Relaxed crystal structures

CuPO2F2 (Cmcm), relaxed in r2SCAN+rVV10:
{"group": "Cmcm", "cell": {"a": 7.419, "b": 7.959, "c": 5.715}, "sites": [["Cu", "4a", 0, 0, 0], ["P", "4c", 0, 0.3223, 0.25], ["O", "8f", 0, 0.2312, 0.0224], ["F", "8g", 0.1576, 0.4495, 0.25]]}

CuPO2F2 (C2/m), relaxed in r2SCAN+rVV10:
{"group": "C2/m", "cell": {"a": 8.207, "b": 7.773, "c": 5.365, "beta": 89.8}, "sites": [["Cu", "4i", -0.0712, 0, 0.2155], ["P", "4i", 0.2908, 0, 0.2088], ["O", "4i", 0.1393, 0, 0.3646], ["O", "4i", 0.2802, 0, 0.9316], ["F", "8j", 0.3991, 0.1512, 0.2937]]}

CuVO2F2 (Cmcm), relaxed in r2SCAN+rVV10:
{"group": "Cmcm", "cell": {"a": 7.045, "b": 6.268, "c": 5.785}, "sites": [["Cu", "4a", 0, 0, 0], ["V", "4c", 0, 0.4593, 0.25], ["O", "8f", 0, 0.2989, 0.0066], ["F", "8g", 0.261, 0.5099, 0.25]]}

CuTaO2F2 (Cmcm), relaxed in r2SCAN+rVV10:
{"group": "Cmcm", "cell": {"a": 8.105, "b": 6.124, "c": 6.142}, "sites": [["Cu", "4a", 0, 0, 0], ["Ta", "4c", 0, 0.4648, 0.25], ["O", "8f", 0, 0.2983, -0.0268], ["F", "8g", 0.2363, 0.4437, 0.25]]}

CuTaO2F2 (Cmcm), relaxed in r2SCAN:
{"group": "Cmcm", "cell": {"a": 8.336, "b": 6.118, "c": 6.168}, "sites": [["Cu", "4a", 0, 0, 0], ["Ta", "4c", 0, 0.4658, 0.25], ["O", "8f", 0, 0.2983, -0.0283], ["F", "8g", 0.2285, 0.4346, 0.25]]}

Cu2ZrCl6 (C2/m), relaxed in r2SCAN+rVV10:
{"group": "C2/m", "cell": {"a": 6.334, "b": 11.002, "c": 6.014, "beta": 93.3}, "sites": [["Zr", "2a", 0, 0, 0], ["Cu", "4i", 0.2135, 0, 0.5784], ["Cl", "4i", 0.3389, 0, 0.2398], ["Cl", "8j", 0.8571, 0.1658, 0.2325]]}

CuNbO2F2 (Cmcm), relaxed in r2SCAN:
{"group": "Cmcm", "cell": {"a": 7.914, "b": 6.222, "c": 6.193}, "sites": [["Cu", "4a", 0, 0, 0], ["Nb", "4c", 0, 0.4582, 0.25], ["O", "8f", 0, 0.2964, -0.0098], ["F", "8g", 0.2416, 0.5025, 0.25]]}
